Relaxed structures from a DFT study of Zr on Hf's site in free-standing monolayer 1T-HfSe2

They can include metastable forms and reference structures, such as a clean host or a free molecule. Learned potentials proposed many of the starting structures, and made any amorphous part.

A slab (Hf35Se72Zr), relaxed in rev-vdW-DF2:
108
Lattice="22.4991 0 0 -11.2495 19.4848 0 0 0 19" pbc="T T F"
Se 1.89 1.091 7.921
Se 5.628 1.084 7.925
Se 9.376 1.083 7.926
Se 13.124 1.083 7.926
Se 16.871 1.084 7.926
Se 20.609 1.091 7.921
Se 0 4.331 7.925
Se 3.753 4.332 7.926
Se 7.501 4.331 7.927
Se 11.25 4.331 7.927
Se 14.999 4.331 7.927
Se 18.746 4.332 7.926
Se -1.875 7.578 7.925
Se 1.876 7.578 7.926
Se 5.626 7.578 7.928
Se 9.375 7.578 7.929
Se 13.124 7.577 7.928
Se 16.873 7.578 7.927
Se -3.75 10.824 7.926
Se 0 10.825 7.926
Se 3.751 10.824 7.927
Se 7.5 10.824 7.929
Se 11.249 10.824 7.929
Se 14.999 10.824 7.927
Se -5.625 14.071 7.925
Se -1.875 14.072 7.925
Se 1.875 14.072 7.926
Se 5.625 14.071 7.927
Se 9.374 14.068 7.928
Se 13.124 14.068 7.927
Se -7.499 17.319 7.925
Se -3.749 17.32 7.924
Se 0.001 17.32 7.925
Se 3.749 17.32 7.925
Se 7.499 17.319 7.926
Se 11.249 17.302 7.922
Zr 0.001 -0.002 9.499
Hf 3.754 0 9.499
Hf 7.501 0 9.5
Hf 11.25 0 9.5
Hf 14.999 0 9.501
Hf 18.746 0.001 9.5
Hf -1.876 3.249 9.5
Hf 1.876 3.25 9.5
Hf 5.626 3.248 9.501
Hf 9.375 3.248 9.501
Hf 13.124 3.247 9.501
Hf 16.872 3.249 9.501
Hf -3.75 6.495 9.5
Hf 0 6.497 9.499
Hf 3.75 6.495 9.501
Hf 7.5 6.495 9.503
Hf 11.25 6.495 9.503
Hf 14.999 6.496 9.502
Hf -5.624 9.742 9.501
Hf -1.875 9.743 9.5
Hf 1.875 9.743 9.5
Hf 5.625 9.742 9.503
Hf 9.374 9.741 9.504
Hf 13.124 9.742 9.503
Hf -7.499 12.988 9.501
Hf -3.75 12.99 9.499
Hf 0 12.99 9.499
Hf 3.749 12.989 9.501
Hf 7.499 12.988 9.502
Hf 11.249 12.988 9.504
Hf -9.373 16.233 9.501
Hf -5.623 16.237 9.498
Hf -1.874 16.237 9.499
Hf 1.874 16.237 9.5
Hf 5.623 16.237 9.5
Hf 9.372 16.234 9.502
Se 0 2.182 11.079
Se 3.75 2.165 11.075
Se 7.5 2.164 11.075
Se 11.25 2.164 11.075
Se 14.999 2.165 11.075
Se 18.749 2.165 11.075
Se -1.876 5.415 11.074
Se 1.875 5.415 11.075
Se 5.625 5.412 11.076
Se 9.375 5.412 11.077
Se 13.125 5.412 11.077
Se 16.874 5.413 11.076
Se -3.749 8.661 11.075
Se 0 8.66 11.074
Se 3.749 8.66 11.076
Se 7.499 8.66 11.078
Se 11.25 8.659 11.078
Se 15 8.66 11.077
Se -5.623 11.907 11.075
Se -1.875 11.907 11.074
Se 1.874 11.907 11.075
Se 5.623 11.907 11.077
Se 9.374 11.907 11.078
Se 13.126 11.907 11.077
Se -7.496 15.153 11.075
Se -3.749 15.155 11.073
Se 0 15.155 11.074
Se 3.749 15.155 11.075
Se 7.497 15.153 11.076
Se 11.25 15.155 11.076
Se -9.359 18.394 11.079
Se -5.622 18.401 11.073
Se -1.874 18.402 11.074
Se 1.874 18.402 11.074
Se 5.622 18.402 11.075
Se 9.359 18.395 11.079
